Relaxed point defects in KCd2IO6 (R3)

Each is one defect in a periodic cell, named by the atoms that it adds and removes. Nearby atoms may have rearranged, and its site needn't be the most stable one. Unless it was free, the lattice is the bulk crystal's, which may come from another functional.

F in place of one O atom (Cd12FI6K6O35, charge -1), loosely relaxed in r2SCAN:
60
Lattice="-2.8591 8.2536 -5.0698 -5.7182 6.6028 5.0698 5.7182 6.6028 5.0698" pbc="T T T"
O -3.598 9.87 -3.339
I -2.835 11.505 -2.203
Cd -2.939 8.231 -1.946
O -1.544 6.813 -1.103
O -2.609 10.155 -0.857
O -1.863 12.607 -0.905
F -4.477 12.218 -0.474
K -5.537 10.007 -0.083
K -0.144 10.014 -0.118
K -8.467 14.741 -0.061
K -2.824 4.963 -0.006
K -2.911 14.742 0.005
Cd 2.881 11.475 0.938
Cd -0.078 6.774 0.978
Cd -2.817 11.609 1.062
O 2.078 6.849 1.796
O -3.723 7.021 1.834
O -1.373 8.458 1.809
O 1.984 9.582 1.788
O -6.512 11.854 1.822
O 1.568 13.134 1.831
O -0.832 14.465 1.803
O -6.439 14.591 1.811
O -0.918 5.047 1.883
O -3.759 9.759 1.914
O -0.747 11.727 1.852
O -3.621 16.729 1.873
O 1.709 3.183 1.991
O -4.075 13.243 2.002
I 2.84 8.225 2.803
I -2.756 18.111 2.829
I -2.923 8.376 2.884
I -0.019 13.135 2.864
I -5.739 13.226 2.895
Cd -2.786 5.086 3.046
Cd -5.788 9.936 3.174
Cd 2.921 4.904 3.316
Cd 0.006 9.856 3.252
Cd -2.874 14.826 3.33
O 3.553 6.896 3.942
O -1.812 19.304 3.918
O -2.289 7.021 4.019
O 1.383 8.296 3.993
O 3.664 9.456 3.954
O -1.517 13.239 4.01
O 0.792 14.359 4.027
O -2.145 16.767 4.011
O -4.374 8.5 4.075
O -2.024 9.544 4.063
O 0.606 11.816 4.057
O -5.22 11.866 4.069
O -4.914 14.424 4.118
O -4.173 18.311 4.079
K -2.991 11.549 5.182
Cd 2.946 8.116 5.974
Cd -2.797 8.243 5.987
Cd -0.049 13.204 5.989
O 1.626 9.801 6.797
O -1.309 14.906 6.804
O -0.753 11.227 6.9

F in place of one O atom (Cd12FI6K6O35, atomic moments summing to 0.9 μB), loosely relaxed in r2SCAN:
60
Lattice="-2.8591 8.2536 -5.0698 -5.7182 6.6028 5.0698 5.7182 6.6028 5.0698" pbc="T T T"
O -3.665 10.029 -3.271
I -2.806 11.529 -2.24
Cd -2.911 8.238 -1.878
O -1.48 6.825 -1.033
O -1.927 12.681 -0.988
O -2.524 10.2 -0.9
F -4.469 12.042 -0.679
K -2.839 4.957 -0.053
K -0.102 9.933 -0.071
K -5.616 9.955 -0.006
K -8.518 14.807 0.008
K -2.877 14.803 -0.002
Cd 2.865 11.505 0.924
Cd -0.034 6.674 0.958
Cd -2.812 11.6 1.047
O 2.061 6.838 1.83
O -3.676 6.957 1.791
O -1.309 8.348 1.806
O 2.016 9.587 1.785
O -0.726 11.771 1.796
O 1.607 13.179 1.838
O -0.803 14.513 1.783
O -6.486 14.609 1.846
O -3.599 16.752 1.824
O 1.676 3.212 1.903
O -0.89 4.818 1.87
O -3.694 9.7 1.875
O -6.526 11.857 1.852
O -4.113 13.23 1.891
I 2.859 8.236 2.812
I -0.002 13.167 2.839
I -2.803 18.134 2.839
I -2.88 8.308 2.856
I -5.721 13.228 2.885
Cd -2.886 5.04 3.05
Cd -5.731 9.923 3.198
Cd 0.016 9.876 3.218
Cd 2.92 4.936 3.297
Cd -2.848 14.849 3.256
O -2.265 6.938 3.989
O 3.527 6.909 3.978
O -4.338 8.439 4.039
O 1.407 8.363 4.012
O -1.992 9.477 4.038
O 3.717 9.454 3.956
O 0.594 11.835 4.031
O -1.507 13.273 3.964
O 0.809 14.382 4.019
O -2.171 16.791 3.997
O -4.255 18.275 4.043
O -1.924 19.335 3.98
O -5.168 11.867 4.062
O -4.845 14.41 4.067
K -2.908 11.544 5.144
Cd -2.782 8.213 5.967
Cd 2.871 8.196 5.962
Cd -0.03 13.191 5.975
O 1.626 9.898 6.847
O -1.299 14.865 6.813
O -0.784 11.248 6.901
